Relaxed surfaces of TiC (Fm-3m)

Miller indices refer to the conventional cell with roughly a = 4.3 Å. A slab's termination, or an adsorbate's site, needn't be the most stable one. Unless it was free, the lattice is the bulk crystal's, which may come from another functional.

A (100) slab with CO added as an adsorbate (C17OTi16), relaxed in r2SCAN with the first 16 atoms held:
34
Lattice="6.1203 0 0 0 6.1203 0 0 0 21.1916" pbc="T T F"
C 1.53 1.53 6.074
C 4.59 1.53 6.074
C 1.53 4.59 6.074
C 4.59 4.59 6.074
Ti 0 0 6.18
Ti 3.06 0 6.18
Ti 0 3.06 6.18
Ti 3.06 3.06 6.18
C 0 0 8.262
C 3.06 0 8.262
Ti 1.53 1.53 8.279
Ti 4.59 1.53 8.279
C 0 3.06 8.262
C 3.06 3.06 8.262
Ti 1.53 4.59 8.279
Ti 4.59 4.59 8.279
Ti 0 0 10.37
Ti 3.06 0 10.407
C 1.525 1.524 10.448
C 4.596 1.524 10.448
Ti 0 3.06 10.407
Ti 3.06 3.06 10.373
C 1.525 4.596 10.448
C 4.596 4.596 10.448
Ti 1.583 1.582 12.493
Ti 4.539 1.582 12.493
Ti 1.583 4.537 12.493
Ti 4.538 4.538 12.493
C 0 3.059 12.615
C 3.061 3.059 12.603
C 3.061 6.12 12.615
C 0.001 6.119 12.817
C 0.002 6.12 14.131
O 0.004 6.119 15.304
